Relaxed structures from a DFT study of a Si vacancy near the interface of SiO2 on the polar faces of 4H-SiC

They can include metastable forms and reference structures, such as a clean host or a free molecule. Learned potentials proposed many of the starting structures, and made any amorphous part.

A periodic cell (C91H8O63Si119, charge -4), relaxed in HSE06:
281
Lattice="11.0972 0 0 -0.4268 11.089 0 -0.8096 0.6209 25.9901" pbc="T T T"
C 4.064 4.634 0.518
C 3.167 7.628 0.644
C 4.94 1.639 0.666
C 7.042 3.889 0.747
C 0.98 5.296 0.692
C 6.153 6.862 0.723
C 8.274 9.029 0.726
C 10.853 0.113 0.793
C 7.964 1.04 0.759
C 1.894 2.381 0.787
C 10.022 3.053 0.806
C 9.186 6.07 0.832
C 0.186 8.287 0.831
C 5.305 9.822 0.758
C 2.321 10.56 0.78
Si 2.744 5.85 1.228
Si 3.635 2.918 1.27
Si 7.02 10.32 1.312
Si 1.469 0.665 1.412
Si 6.606 2.192 1.381
Si 0.623 3.594 1.419
Si 8.726 4.322 1.423
Si 5.742 5.127 1.379
Si 7.838 7.311 1.389
Si 4.874 8.086 1.42
Si 1.906 8.806 1.379
Si 9.983 9.491 1.409
Si 4.048 11.039 1.393
Si 9.631 1.369 1.528
Si -0.206 6.568 1.468
C 2.564 5.797 3.023
C 3.625 2.913 3.176
C 5.831 5.01 3.162
C 4.902 8.21 3.195
C 1.906 8.808 3.249
C 7.057 10.31 3.216
C 1.469 0.666 3.284
C 6.598 2.12 3.259
C 0.619 3.584 3.29
C 8.763 4.354 3.288
C -0.252 6.587 3.318
C 7.859 7.319 3.254
C 10 9.521 3.283
C 4.018 11.063 3.263
C 9.607 1.385 3.357
Si 5.328 3.444 3.824
Si 2.364 4.193 3.786
Si 7.376 5.577 3.837
Si 1.542 7.033 3.816
Si 6.525 8.545 3.824
Si 6.173 0.413 3.855
Si 3.194 1.207 3.853
Si 0.211 1.897 3.926
Si 8.293 2.639 3.887
Si 10.458 4.843 3.889
Si 9.553 7.794 3.891
Si 3.646 9.272 3.85
Si 0.631 10.014 3.882
Si 8.722 10.75 3.901
C 2.347 4.135 5.731
C 1.496 7.07 5.745
C 6.589 8.567 5.748
C 6.172 0.415 5.765
C 3.185 1.181 5.771
C 0.203 1.898 5.811
C 8.299 2.631 5.783
C 5.319 3.381 5.751
C 10.446 4.848 5.784
C 7.445 5.592 5.756
C 9.581 7.808 5.786
C 3.609 9.31 5.769
C 0.622 10.03 5.787
C 8.724 10.756 5.793
C 4.458 6.348 5.913
Si 5.694 5.149 6.321
Si 2.816 5.864 6.342
Si -0.201 6.581 6.347
Si 7.848 7.322 6.338
Si 4.872 8.02 6.329
Si 1.488 0.669 6.388
Si 9.579 1.397 6.373
Si 6.577 2.145 6.358
Si 3.619 2.914 6.355
Si 0.659 3.64 6.36
Si 8.721 4.371 6.355
Si 1.922 8.785 6.359
Si 10.011 9.528 6.385
Si 7.007 10.264 6.379
Si 4.036 11.018 6.37
C 7.86 7.333 8.244
C 1.483 0.671 8.3
C 9.58 1.392 8.265
C 6.586 2.126 8.268
C 3.616 2.892 8.288
C 0.647 3.628 8.265
C 8.736 4.355 8.263
C 5.747 5.097 8.272
C 2.737 5.838 8.31
C -0.214 6.582 8.252
C 4.893 8.092 8.296
C 1.909 8.797 8.283
C 10.013 9.536 8.291
C 7.017 10.284 8.297
C 4.037 11.028 8.296
Si 10.045 3.109 8.832
Si 6.992 3.86 8.831
Si 9.16 6.117 8.808
Si 7.874 0.918 8.898
Si 4.883 1.659 8.917
Si 1.917 2.407 8.904
Si 4.038 4.623 8.891
Si 1.055 5.349 8.901
Si 6.153 6.831 8.863
Si 3.198 7.561 8.89
Si 0.204 8.298 8.882
Si 8.293 9.043 8.885
Si 5.309 9.786 8.914
Si 2.337 10.52 8.897
Si -0.66 11.266 8.891
C 10.056 3.092 10.712
C 6.99 3.841 10.7
C 9.161 6.121 10.675
C 7.881 0.923 10.83
C 1.91 2.41 10.834
C 4.039 4.609 10.83
C 1.044 5.34 10.834
C 6.166 6.832 10.791
C 3.192 7.57 10.827
C 0.195 8.295 10.794
C 8.296 9.046 10.801
C 5.312 9.795 10.841
C 2.33 10.525 10.808
C -0.665 11.273 10.802
C 4.882 1.654 10.873
Si 8.735 4.353 11.078
Si 1.475 0.676 11.393
Si 9.59 1.425 11.434
Si 6.608 2.164 11.437
Si 0.605 3.621 11.442
Si 5.772 5.092 11.368
Si 2.764 5.844 11.432
Si -0.26 6.56 11.382
Si 7.88 7.299 11.369
Si 4.901 8.063 11.441
Si 1.9 8.798 11.401
Si 10.014 9.541 11.379
Si 7.022 10.282 11.427
Si 3.604 2.905 11.481
Si 4.024 11.003 11.466
C 8.745 4.339 12.81
C 1.476 0.677 13.267
C 5.819 5.081 13.269
C -0.285 6.532 13.299
C 7.902 7.269 13.282
C 1.879 8.797 13.292
C 10.017 9.557 13.264
C 7.023 10.28 13.332
C 9.584 1.452 13.432
C 6.623 2.176 13.387
C 0.565 3.624 13.417
C 2.785 5.858 13.358
C 4.919 8.056 13.408
C 4.019 10.983 13.409
C 3.583 2.921 13.467
Si 10.196 4.793 13.835
Si 7.64 5.436 13.777
Si 9.596 7.812 13.834
Si 8.358 2.882 13.861
Si 5.35 3.415 13.948
Si 4.554 6.298 13.905
Si 1.423 7.071 13.881
Si 6.663 8.525 13.947
Si 0.618 10.044 13.872
Si 8.73 10.775 13.919
Si 6.171 0.43 13.954
Si 3.161 1.149 13.955
Si 0.223 1.873 13.983
Si 2.249 4.196 14.029
Si 3.557 9.216 14.019
C 8.721 4.407 15.127
H 1.268 7.143 15.331
O 4.784 6.164 15.548
O 9.54 7.94 15.473
O 0.669 10.207 15.527
O 6.068 0.439 15.583
O 2.948 1.027 15.594
O 5.508 3.627 15.592
O 6.989 8.56 15.59
O 8.737 10.511 15.56
O 0.42 1.651 15.657
O 1.999 4.483 15.661
O 3.325 8.949 15.653
Si 8.486 8.999 16.108
Si 1.524 0.538 16.206
H 8.703 4.447 16.212
Si 5.182 4.917 16.502
H 10.381 1.754 17.049
Si 6.208 0.757 17.136
Si 2.403 5.139 17.085
O 2.444 6.754 17.095
Si 3.073 8.252 17.1
O 7.437 1.781 17.336
O 3.883 4.581 17.408
O 6.265 5.281 17.645
O 4.873 1.476 17.726
O 8.743 8.939 17.681
O 4.527 8.193 17.794
O 1.217 11.483 17.813
O 10.011 1.56 17.921
O 6.048 10.421 17.874
O 2.08 9.093 18.067
O 1.51 4.604 18.323
Si 8.605 2.155 18.386
O 8.704 3.778 18.518
Si 5.562 9.079 18.642
O 8.931 6.478 18.712
Si 8.381 7.991 18.929
Si 1.473 10.317 18.938
O 6.769 8.083 19.04
Si 4.537 2.222 19.128
Si 5.866 5.037 19.235
O 2.982 2.622 19.268
O 5.476 3.484 19.401
Si 8.686 5.071 19.494
Si 1.881 3.733 19.657
H 4.817 5.933 19.709
O 0.067 10.011 19.659
O 8.19 1.446 19.773
O 4.842 9.556 19.988
O 7.204 5.23 20.124
O 0.52 3.024 20.168
O 9.043 8.597 20.25
O 2.507 10.667 20.153
O 4.951 1.161 20.256
O 9.777 4.849 20.648
Si 4.054 10.773 20.684
Si -1.002 9.674 20.834
O 2.432 4.67 20.875
Si 8.673 1.156 21.29
Si -0.509 3.599 21.301
O 9.248 10.969 21.299
O 9.549 2.454 21.709
O 1.027 6.673 21.774
O -0.24 8.982 22.066
O 7.335 0.947 22.177
Si 1.668 5.246 22.211
O 4.529 10.701 22.215
O 0.432 4.193 22.479
Si 0.184 7.608 22.809
Si 5.628 11.548 23.095
O 9.936 6.784 23.215
O 2.552 5.489 23.515
O 5.22 1.596 23.823
O 1.154 7.905 24.05
O 8.807 4.439 24.101
O 4.104 3.701 24.22
O 9.744 2.027 24.329
O 5.063 6.012 24.305
O 3.926 8.194 24.279
O 6.652 8.269 24.296
O 2.339 10.104 24.326
O 6.195 10.665 24.281
O 2.649 1.563 24.373
O 8.712 10.38 24.36
O -0.001 11.276 24.352
Si 9.545 5.862 24.503
Si 3.693 5.174 24.672
Si 4.081 2.217 24.795
Si 2.443 8.564 24.824
Si 5.302 7.521 24.878
Si 7.316 9.671 24.882
Si 1.5 11.32 24.946
Si 9.632 11.634 24.937
Si 8.792 3.118 25.093
O -0.142 5.642 25.27
O 7.457 2.12 25.358
O 8.507 6.743 25.372
H 6.308 4.459 25.647
H 0.999 3.015 25.684
H -0.645 8.861 25.727
H 4.473 10.512 25.66

A periodic cell (C182H16O126Si239, charge +2), relaxed in HSE06:
563
Lattice="10.6704 11.089 0 -11.524 11.089 0 -0.8096 0.6209 25.9901" pbc="T T T"
C 4.053 4.631 0.472
C 3.634 15.717 0.515
C 3.16 7.629 0.601
C -6.592 12.724 0.648
C 2.743 18.711 0.635
C 0.972 5.302 0.737
C -4.939 6.861 0.715
C 6.158 6.866 0.677
C -2.828 9.037 0.713
C 8.273 9.03 0.701
C -3.572 12.149 0.746
C 7.536 12.128 0.749
C 4.507 12.709 0.664
C 0.541 16.389 0.729
C 1.884 2.38 0.762
C -1.078 3.05 0.812
C -1.906 6.07 0.82
C 0.177 8.294 0.806
C -5.794 9.817 0.788
C 5.299 9.796 0.818
C -8.78 10.56 0.767
C 2.314 10.564 0.763
C -0.68 11.209 0.779
C 10.424 11.202 0.775
C 1.453 13.472 0.773
C -1.525 14.15 0.805
C -4.513 14.995 0.817
C 6.609 14.974 0.792
C -2.341 17.159 0.807
C -0.243 19.378 0.81
Si 2.77 5.861 1.104
Si -7.901 13.976 1.217
Si 3.198 13.981 1.241
Si -5.819 16.242 1.237
Si 2.326 16.937 1.176
Si -6.22 8.084 1.337
Si 4.863 8.053 1.282
Si 1.883 8.829 1.33
Si -4.069 10.334 1.276
Si 7.035 10.315 1.281
Si 5.31 16.215 1.3
Si -3.662 18.414 1.335
Si 1.471 19.905 1.349
Si 0.613 3.579 1.393
Si -2.357 4.32 1.4
Si -0.22 6.591 1.443
Si -3.242 7.324 1.355
Si -1.123 9.507 1.382
Si -7.066 11.041 1.364
Si 4.027 11.034 1.371
Si -10.065 11.746 1.385
Si 1.024 11.755 1.387
Si -4.943 13.272 1.365
Si 6.169 13.259 1.361
Si 0.171 14.673 1.394
Si -2.796 15.42 1.401
Si -0.651 17.675 1.439
Si -1.539 20.589 1.378
Si 9.208 12.45 1.511
Si -1.9 12.462 1.508
C 2.987 5.914 3.147
C 2.325 16.924 3.129
C -3.202 7.321 3.239
C 4.809 7.812 3.235
C -6.214 8.071 3.221
C 1.897 8.81 3.222
C -4.071 10.335 3.195
C 7.005 10.266 3.202
C -7.064 11.04 3.243
C 6.167 13.224 3.246
C -4.96 13.297 3.25
C -7.908 13.982 3.15
C 3.192 13.966 3.17
C 5.306 16.194 3.201
C -5.988 16.38 3.212
C -3.644 18.41 3.222
C 1.48 19.892 3.236
C 0.664 3.64 3.272
C -2.347 4.359 3.271
C 4.445 6.339 3.319
C -0.155 6.566 3.296
C -1.098 9.526 3.264
C 4.041 10.975 3.252
C -10.055 11.758 3.264
C 1.036 11.757 3.267
C -1.936 12.49 3.342
C 9.178 12.472 3.345
C 0.172 14.703 3.271
C -2.846 15.473 3.273
C -0.652 17.662 3.293
C -1.527 20.608 3.261
Si 2.407 4.148 3.815
Si 1.571 7.089 3.846
Si 6.569 8.501 3.826
Si -4.5 8.579 3.836
Si -6.27 14.531 3.836
Si 4.882 14.469 3.847
Si 1.907 15.207 3.825
Si -4.147 16.734 3.846
Si 4.024 17.426 3.825
Si 0.225 1.903 3.924
Si -0.633 4.849 3.894
Si -3.654 5.596 3.857
Si -1.489 7.805 3.889
Si 3.59 9.233 3.856
Si -7.487 9.305 3.867
Si 0.61 10.033 3.882
Si 8.718 10.734 3.904
Si -2.378 10.759 3.902
Si -5.367 11.542 3.866
Si 5.74 11.499 3.866
Si 2.757 12.242 3.861
Si -8.342 12.262 3.857
Si -0.225 12.989 3.926
Si -3.244 13.738 3.895
Si 7.873 13.72 3.895
Si -1.104 15.944 3.896
Si 1.073 18.157 3.853
Si -1.937 18.895 3.889
Si 0.193 21.113 3.882
C 2.387 4.157 5.729
C -3.651 5.597 5.745
C 1.555 7.07 5.743
C 6.558 8.525 5.729
C -4.501 8.572 5.733
C -6.236 14.519 5.738
C 4.885 14.465 5.744
C 1.911 15.208 5.733
C -4.138 16.709 5.74
C 4.027 17.432 5.726
C 1.064 18.16 5.746
C 0.211 1.907 5.795
C -0.642 4.853 5.769
C -1.49 7.804 5.768
C -7.488 9.307 5.759
C 3.615 9.253 5.753
C 0.627 10.024 5.774
C 8.715 10.744 5.78
C -2.373 10.757 5.78
C -5.361 11.525 5.754
C 5.741 11.496 5.754
C 2.76 12.242 5.76
C -8.339 12.27 5.759
C -0.229 12.985 5.796
C -3.237 13.73 5.771
C 7.871 13.721 5.771
C -1.102 15.944 5.77
C -1.949 18.895 5.769
C 0.193 21.12 5.774
Si 0.645 3.64 6.385
Si -2.368 4.363 6.373
Si -0.201 6.572 6.375
Si -3.225 7.329 6.36
Si -6.209 8.067 6.37
Si 1.905 8.801 6.404
Si -1.085 9.533 6.402
Si -4.083 10.284 6.397
Si 7.006 10.277 6.402
Si -7.061 11.027 6.394
Si 4.045 11.019 6.395
Si -10.041 11.757 6.407
Si 1.053 11.756 6.408
Si -1.947 12.486 6.388
Si 9.151 12.486 6.386
Si -4.939 13.239 6.382
Si 6.158 13.227 6.379
Si -7.913 13.977 6.402
Si 3.186 13.976 6.387
Si 0.206 14.718 6.382
Si -2.811 15.45 6.377
Si -5.792 16.193 6.434
Si 5.303 16.2 6.36
Si 2.337 16.93 6.383
Si -0.644 17.668 6.374
Si -3.657 18.419 6.375
Si 1.482 19.885 6.39
Si -1.513 20.619 6.404
Si 2.759 5.839 6.454
Si 4.892 8.096 6.451
C -2.361 4.359 8.244
C -0.2 6.584 8.242
C -3.23 7.336 8.231
C -2.803 15.454 8.246
C 5.301 16.201 8.238
C -0.64 17.673 8.244
C -3.666 18.423 8.241
C 0.654 3.633 8.255
C 2.773 5.846 8.309
C -6.208 8.065 8.26
C 4.885 8.056 8.297
C -9.189 8.797 8.276
C 1.911 8.797 8.284
C -1.084 9.538 8.28
C -4.084 10.285 8.283
C 7.012 10.274 8.285
C -7.062 11.024 8.285
C 4.035 11.014 8.284
C -10.043 11.761 8.29
C 1.052 11.76 8.291
C -1.951 12.484 8.255
C 9.153 12.479 8.252
C -4.95 13.225 8.257
C 6.155 13.213 8.256
C -7.909 13.978 8.29
C 3.186 13.972 8.28
C 0.215 14.72 8.254
C -5.808 16.212 8.275
C 2.333 16.93 8.275
C -1.512 20.624 8.281
Si -1.055 3.106 8.848
Si -1.933 6.117 8.822
Si -1.484 14.197 8.85
Si -4.525 14.942 8.85
Si 6.566 14.948 8.833
Si -2.357 17.207 8.831
Si 1.045 5.344 8.926
Si -4.931 6.832 8.886
Si -7.905 7.565 8.916
Si 0.196 8.306 8.908
Si -2.801 9.049 8.903
Si -5.788 9.784 8.923
Si 5.312 9.798 8.941
Si -8.764 10.521 8.918
Si 2.33 10.528 8.923
Si -11.759 11.266 8.911
Si -0.666 11.27 8.91
Si -3.651 12.009 8.918
Si 7.45 12.009 8.917
Si -6.642 12.737 8.949
Si 4.456 12.743 8.941
Si -9.614 13.487 8.933
Si 1.482 13.493 8.925
Si 3.609 15.697 8.916
Si 0.628 16.437 8.912
Si -5.348 17.925 8.924
Si -0.225 19.39 8.904
Si -3.222 20.138 8.911
Si 3.181 7.575 8.951
Si -7.493 15.687 8.954
C -1.041 3.093 10.703
C -1.931 6.122 10.665
C -1.472 14.185 10.705
C -4.542 14.939 10.69
C 6.559 14.936 10.678
C -2.361 17.212 10.672
C 1.054 5.343 10.823
C -4.929 6.83 10.777
C -7.902 7.567 10.816
C 3.194 7.57 10.836
C 0.195 8.296 10.79
C -2.801 9.047 10.791
C -5.788 9.784 10.821
C 5.31 9.785 10.831
C -8.768 10.524 10.8
C 2.328 10.525 10.803
C -11.764 11.274 10.795
C -0.669 11.277 10.795
C -3.647 12.015 10.822
C 7.453 12.011 10.82
C -9.614 13.499 10.83
C 1.481 13.5 10.825
C -7.485 15.698 10.839
C 3.613 15.697 10.817
C 0.626 16.432 10.815
C -5.356 17.921 10.8
C -0.231 19.384 10.788
C -3.228 20.134 10.797
C -6.644 12.74 10.869
C 4.453 12.738 10.863
Si -2.363 4.355 11.088
Si -2.789 15.446 11.097
Si -5.324 5.093 11.384
Si -0.259 6.563 11.401
Si -3.215 7.3 11.384
Si -9.198 8.798 11.418
Si 1.893 8.804 11.429
Si -1.086 9.546 11.396
Si -4.078 10.281 11.439
Si 7.024 10.282 11.446
Si -10.051 11.762 11.41
Si 1.043 11.768 11.409
Si 6.18 13.254 11.45
Si -5.75 16.182 11.406
Si -0.681 17.651 11.399
Si -3.636 18.39 11.4
Si -1.507 20.632 11.397
Si -1.508 1.426 11.455
Si 0.603 3.619 11.462
Si 2.763 5.844 11.47
Si -6.195 8.059 11.463
Si 4.902 8.064 11.482
Si -7.075 10.996 11.483
Si 4.02 11.002 11.487
Si -1.938 12.517 11.456
Si -4.919 13.252 11.458
Si -7.924 13.986 11.514
Si 3.174 13.992 11.5
Si 0.177 14.713 11.457
Si 2.34 16.932 11.452
C -2.356 4.337 12.809
C -2.786 15.427 12.817
C -5.278 5.08 13.259
C -0.285 6.531 13.294
C -3.196 7.268 13.274
C -9.218 8.795 13.288
C 1.876 8.797 13.296
C -1.081 9.558 13.259
C -4.078 10.28 13.322
C 7.021 10.28 13.328
C -10.047 11.766 13.261
C 1.049 11.768 13.26
C -5.705 16.17 13.275
C -0.711 17.62 13.294
C -3.621 18.357 13.286
C -1.507 20.646 13.261
C -1.514 1.452 13.424
C 0.563 3.625 13.406
C 2.784 5.86 13.364
C -6.177 8.054 13.398
C 4.92 8.056 13.412
C -7.077 10.978 13.4
C 4.019 10.98 13.402
C -1.942 12.542 13.425
C -4.903 13.267 13.382
C 6.195 13.267 13.375
C 0.137 14.715 13.403
C 2.359 16.947 13.351
C -7.942 14.009 13.465
C 3.156 14.011 13.456
Si -0.905 4.792 13.842
Si -3.459 5.435 13.785
Si -1.503 7.814 13.842
Si -1.329 15.881 13.844
Si -3.883 16.525 13.798
Si -1.925 18.904 13.848
Si -2.742 2.881 13.87
Si -6.541 6.297 13.917
Si 4.556 6.298 13.931
Si 1.417 7.073 13.9
Si -10.478 10.045 13.882
Si 0.615 10.049 13.884
Si -2.369 10.774 13.927
Si 8.731 10.774 13.93
Si -3.167 13.97 13.875
Si 0.997 18.159 13.892
Si 0.225 1.871 13.992
Si 2.244 4.195 14.045
Si -4.433 8.525 13.955
Si 6.667 8.528 13.966
Si -7.541 9.212 14.032
Si 3.553 9.217 14.041
Si -5.355 11.517 13.967
Si 5.742 11.521 13.967
Si -8.363 12.233 13.964
Si 2.733 12.238 13.961
Si -0.203 12.963 13.991
Si -6.176 14.502 13.967
Si 4.922 14.505 13.956
Si 1.819 15.286 14.039
C -2.379 4.406 15.125
C -2.801 15.494 15.132
H 1.252 7.145 15.345
H 0.836 18.23 15.339
O -6.301 6.159 15.541
O -1.558 7.943 15.468
O -10.429 10.212 15.523
O 0.666 10.218 15.524
O -1.981 19.035 15.475
O 0.426 1.655 15.648
O 4.794 6.161 15.554
O -4.104 8.56 15.582
O 6.997 8.562 15.59
O -7.774 8.933 15.644
O -2.363 10.511 15.553
O 8.738 10.512 15.556
O -5.465 11.534 15.579
O 5.633 11.535 15.579
O -8.575 12.113 15.59
O 2.522 12.118 15.587
O -0.001 12.749 15.647
O -6.014 14.718 15.593
O 5.088 14.718 15.582
O 1.983 4.484 15.654
O 3.321 8.936 15.652
O 1.558 15.575 15.651
Si -2.61 9.001 16.122
Si -3.032 20.092 16.129
H -2.397 4.446 16.21
Si -9.998 11.629 16.218
Si 1.099 11.635 16.217
H -2.816 15.534 16.217
Si -6.346 16.001 16.525
Si 4.755 16.001 16.513
H -0.704 1.766 17.095
Si 2.389 5.134 17.092
O 2.433 6.748 17.083
Si -8.026 8.242 17.108
Si 3.067 8.243 17.115
Si -5.306 11.837 17.146
Si 5.786 11.836 17.146
H -1.128 12.862 17.092
Si 1.968 16.222 17.09
O 2.013 17.836 17.078
O -4.076 12.863 17.319
O 7.018 12.859 17.324
O -7.657 15.657 17.4
O 3.447 15.654 17.391
O -4.833 5.275 17.648
O -2.347 8.942 17.687
O -6.638 12.547 17.746
O 4.453 12.547 17.744
O -5.264 16.362 17.659
O -2.773 20.034 17.694
O -6.57 8.188 17.788
O 4.522 8.185 17.798
O -9.88 11.489 17.816
O 1.221 11.495 17.815
O -5.031 10.403 17.856
O 6.057 10.402 17.858
O -1.51 12.637 17.948
O -1.087 1.541 17.951
O -9.025 9.093 18.053
O 2.069 9.096 18.059
O 1.492 4.582 18.317
O 1.078 15.677 18.324
Si -2.922 13.249 18.381
Si 8.173 13.243 18.385
O -2.389 3.775 18.506
O -2.816 14.87 18.504
Si -5.525 9.067 18.633
Si 5.569 9.067 18.639
O -2.154 6.476 18.704
O -2.585 17.568 18.71
Si -2.714 7.982 18.928
Si -9.626 10.313 18.932
Si 1.471 10.321 18.932
Si -3.141 19.074 18.936
O -4.323 8.068 19.034
O -4.751 19.16 19.04
Si -6.981 13.302 19.141
Si 4.119 13.306 19.14
Si -5.229 5.037 19.243
O -8.545 13.686 19.264
O 2.558 13.692 19.273
Si -5.656 16.124 19.254
O -6.059 14.573 19.419
O 5.047 14.573 19.409
Si -2.412 5.07 19.479
Si -2.838 16.16 19.483
Si 1.873 3.699 19.635
Si 1.454 14.798 19.646
H -6.279 5.935 19.713
O 0.062 10.024 19.65
H -6.703 17.025 19.727
O -0.364 21.103 19.651
O 7.74 12.548 19.783
O -3.356 12.555 19.778
O -6.235 9.557 19.983
O 4.86 9.556 19.991
O -3.886 5.228 20.126
O -4.311 16.312 20.134
O 0.521 3 20.183
O -8.592 10.649 20.154
O 2.505 10.656 20.154
O 0.099 14.096 20.186
O -2.054 8.59 20.256
O -6.578 12.251 20.29
O 4.527 12.253 20.287
O -2.483 19.68 20.266
O -1.322 4.846 20.643
O -1.747 15.937 20.646
Si -7.045 10.759 20.663
Si 4.052 10.766 20.663
Si -1.016 9.691 20.802
Si -1.436 20.775 20.811
O 2.429 4.651 20.856
O 2.007 15.74 20.874
Si -0.523 3.592 21.283
O -1.858 10.975 21.307
O 9.246 10.973 21.313
Si 8.245 12.248 21.278
Si -2.853 12.254 21.273
Si -0.944 14.685 21.287
O -1.559 2.455 21.741
O 1.052 6.697 21.742
O -1.981 13.545 21.739
O 0.637 17.783 21.768
Si 1.646 5.242 22.145
O -0.246 9.016 22.063
O -0.663 20.102 22.07
O -6.58 10.669 22.215
O 4.511 10.679 22.219
O -4.174 12.023 22.205
O 6.925 12.015 22.215
Si 1.229 16.327 22.173
O 0.409 4.218 22.477
O -0.017 15.305 22.486
Si 0.194 7.635 22.738
Si -0.224 18.725 22.758
Si -5.473 11.518 23.052
Si 5.619 11.523 23.058
O -1.111 6.786 23.222
O -1.545 17.884 23.222
O 2.535 5.496 23.481
O 2.109 16.568 23.514
O -6.301 12.645 23.836
O 4.798 12.649 23.85
O 1.153 7.923 24.023
O -2.26 4.471 24.149
O -2.706 15.561 24.13
O 0.722 19.009 24.051
O -7.39 14.784 24.227
O -1.326 2.044 24.343
O -6.02 5.996 24.331
O -7.158 8.189 24.29
O -4.413 8.243 24.312
O 3.938 8.2 24.265
O 2.379 10.137 24.338
O 6.148 10.646 24.305
O -4.93 10.652 24.295
O -1.792 13.126 24.346
O 3.72 14.79 24.26
O -6.448 17.088 24.301
O -4.835 19.338 24.281
O -8.712 10.119 24.352
O -2.383 10.377 24.364
O -11.098 11.248 24.351
O -0.007 11.268 24.351
O -8.9 12.677 24.384
O 2.197 12.691 24.385
O -2.818 21.481 24.351
Si -1.488 5.881 24.493
Si -1.929 16.969 24.483
Si -7.842 16.258 24.565
Si 3.256 16.261 24.614
Si 2.437 8.58 24.732
Si -7.44 13.285 24.746
Si -5.778 7.516 24.836
Si 5.325 7.524 24.79
Si -8.656 8.563 24.772
Si -3.784 9.676 24.845
Si 7.315 9.684 24.832
Si 3.659 13.291 24.762
Si -9.597 11.322 24.912
Si 1.493 11.341 24.908
Si -1.475 11.637 24.904
Si 9.634 11.636 24.899
Si -2.293 3.123 25.075
Si -2.746 14.223 25.067
O -0.074 5.668 25.316
O -0.528 16.748 25.312
O -2.504 6.783 25.385
O 7.035 13.219 25.367
O -4.11 13.267 25.366
O -2.964 17.859 25.371
H 0.984 3.005 25.659
H -0.662 8.869 25.703
H -6.632 10.448 25.685
H 4.457 10.397 25.713
H 0.56 14.105 25.669
H -5.312 15.622 25.71
H 5.828 15.581 25.688
H -1.069 19.953 25.706
